YInSn (P3m1)

The starting structure is a guess, made by putting other elements into a known structure and scaling its cell.

The geometry is from r2SCAN (VASP, 450 eV cutoff) under symmetry constraints. Values from PBEsol (Quantum ESPRESSO) and the machine-learned potential MACE-MPA-0 follow a separate relaxation.

Computing times, on virtual CPUs of a shared Intel Xeon server
Method | k-points | One run
r2SCAN (VASP) | 9×9×8 | not given
r2SCAN (GPAW) | 9×9×8 | 61 s on 6 CPUs
PBEsol (Quantum ESPRESSO) | 9×9×8 | not given
TASK (VASP) | 9×9×8 | not given
HSE06 (VASP) | 8×8×8 | not given
MACE-MPA-0 | n/a | under 1 s on 1 CPU
One run is the wall time to compute the 3-atom cell from scratch, at fixed geometry with those k-points, plus any analysis of its bands, orbitals and charges, which differs between methods. HSE06 (VASP) takes its exact exchange from every second k-point along each axis.

The density of states is a broadened average over interpolated bands, and can be 20% or more from the value at the Fermi level itself.

{"space_group": "P3m1 (No. 156)", "abc_angstrom": [4.559, 4.559, 4.575], "angles": [90, 90, 120], "sites": [["Y", "1a", 0, 0, 0.9766], ["In", "1b", 0.3333, 0.6667, 0.3439], ["Sn", "1c", 0.6667, 0.3333, 0.5918]]}

At 0 K, MACE-MPA-0 finds it unstable, with imaginary vibration in a supercell of 48 atoms (down to 38i cm⁻¹).

Method | Formation energy (eV/atom) | Volume per atom (Å³) | Bulk modulus (GPa) | Density of states at E_F (states/eV per atom)
r2SCAN | −0.510 | 27.45 | n/a | 0.15
PBEsol | −0.468 | 26.01 | n/a | 0.14
MACE-MPA-0 | −0.412 | 27.39 | 56 | n/a

It has no band gap in r2SCAN. It has none in HSE06 either.